Relaxed structures from a DFT study of gaseous CoHCl2; name: dichlorohydridocobalt

They can include metastable forms and fragments. An ion may have rearranged or come apart. Learned potentials proposed many of the starting structures.

The cation of CoHCl2 (2 Cl, 1 Co and 1 H atoms, charge +1, quartet), relaxed in ωB97X-D3(BJ):
4
pbc="F F F"
Co 0.6 0.222 -0.459
H -1.545 -0.641 1.279
Cl 2.543 0.217 -1.121
Cl -1.599 0.203 0.301

The anion of CoHCl2 (2 Cl, 1 Co and 1 H atoms, charge -1, quartet), relaxed in ωB97X-D3(BJ):
4
pbc="F F F"
Co 0.042 0.12 -0.116
H 0.859 0.625 -1.412
Cl 1 0.239 1.917
Cl -1.9 -0.984 -0.389
